Relaxed surfaces of MnNiO2 (R-3m)

Miller indices refer to the conventional cell with roughly a = 3.0 Å, c = 14.9 Å. A slab's termination, or an adsorbate's site, needn't be the most stable one. Unless it was free, the lattice is the bulk crystal's, which may come from another functional.

A (10-14) slab with O2H added as an adsorbate (HMn8Ni8O18, net moment 1 μB), relaxed in r2SCAN+U with the first 8 atoms held:
35
Lattice="-6.1189 0 0 -3.0595 -6.066 0 0 0 20.803" pbc="T T F"
Mn -7.657 -4.548 5.922
Mn -4.596 -4.547 5.922
O -6.124 -2.975 5.915
O -3.064 -2.976 5.915
Ni -4.596 -1.49 6.002
Ni -1.534 -1.492 6.001
O -6.12 -0.03 5.967
O -3.06 -0.033 5.969
Ni -6.12 -6.041 8.077
Ni -3.069 -6.04 8.07
O -7.662 -4.601 8.104
O -4.583 -4.597 8.112
Mn -6.126 -3.036 8.071
Mn -3.062 -3.027 8.07
O -4.606 -1.437 8.053
O -1.525 -1.438 8.059
O -6.123 -5.983 10.192
Ni -7.651 -4.531 10.217
Ni -4.623 -4.535 10.244
O -6.139 -3.054 10.223
O -3.059 -3.066 10.214
Mn -4.575 -1.471 10.199
Mn -1.544 -1.467 10.25
O -3.071 -5.977 10.332
O -7.785 -4.502 12.264
O -4.687 -4.449 12.317
Ni -3.123 -3.079 12.265
Ni -6.076 -2.958 12.28
O -4.48 -1.599 12.285
Mn -9.112 -6.015 12.409
O -1.349 -1.41 12.376
Mn -6.108 -6.056 12.517
O -5.796 -0.044 14.271
O -7.456 -5.947 14.57
H -7.434 -5.012 14.822

A (10-14) slab with O2H added as an adsorbate (HMn8Ni8O18, net moment 1 μB), relaxed in r2SCAN+U with the first 8 atoms held:
35
Lattice="-6.1189 0 0 -3.0595 -6.066 0 0 0 20.803" pbc="T T F"
Mn -7.657 -4.548 5.922
Mn -4.596 -4.547 5.922
O -6.124 -2.975 5.915
O -3.064 -2.976 5.915
Ni -4.596 -1.49 6.002
Ni -1.534 -1.492 6.001
O -6.12 -0.03 5.967
O -3.06 -0.033 5.969
Ni -6.124 -6.044 8.059
Ni -3.063 -6.043 8.079
O -7.658 -4.578 8.108
O -4.588 -4.578 8.106
Mn -6.124 -3.028 8.07
Mn -3.064 -3.023 8.087
O -4.597 -1.453 8.057
O -1.531 -1.452 8.058
O -6.128 -6.002 10.133
O -3.063 -5.988 10.2
Ni -7.659 -4.55 10.217
Ni -4.588 -4.554 10.209
Mn -4.599 -1.478 10.233
Mn -1.528 -1.477 10.235
O -3.058 -3.07 10.328
O -6.121 -3.047 10.263
Mn -6.128 -6.062 12.317
O -7.469 -4.606 12.286
O -4.785 -4.64 12.259
Ni -6.095 -3.084 12.291
Ni -3.05 -3.008 12.446
O -4.517 -1.399 12.38
O -1.63 -1.401 12.38
Mn -3.075 -5.972 12.574
O -3.205 -3.364 14.29
O -3.155 -4.816 14.521
H -8.476 -4.872 15.062

A (10-14) slab with O2H added as an adsorbate (HMn8Ni8O18, net moment 1 μB), relaxed in r2SCAN+U with the first 8 atoms held:
35
Lattice="-6.1189 0 0 -3.0595 -6.066 0 0 0 20.803" pbc="T T F"
Mn -7.657 -4.548 5.922
Mn -4.596 -4.547 5.922
O -6.124 -2.975 5.915
O -3.064 -2.976 5.915
Ni -4.596 -1.49 6.002
Ni -1.534 -1.492 6.001
O -6.12 -0.03 5.967
O -3.06 -0.033 5.969
Mn -3.071 -3.019 8.035
O -4.574 -1.456 8.038
O -1.558 -1.465 8.032
Ni -6.124 -6.04 8.067
Ni -3.062 -6.043 8.066
O -7.67 -4.558 8.063
O -4.57 -4.563 8.077
Mn -6.117 -3.02 8.09
O -6.123 -5.973 10.143
O -3.063 -5.986 10.134
O -3.071 -3.047 10.063
Ni -7.657 -4.525 10.169
Ni -4.586 -4.514 10.229
O -6.106 -3.046 10.249
Mn -1.54 -1.492 10.216
Mn -4.585 -1.496 10.281
O -7.667 -4.538 12.182
Mn -3.063 -5.997 12.346
O -4.582 -4.47 12.32
O -1.529 -1.394 12.293
Mn -6.125 -5.996 12.365
Ni -6.194 -3.009 12.407
O -4.6 -1.472 12.411
Ni -3.002 -3.016 12.612
O -6.985 -3.196 14.381
O -2.326 -3.058 14.425
H -6.725 -2.54 15.04
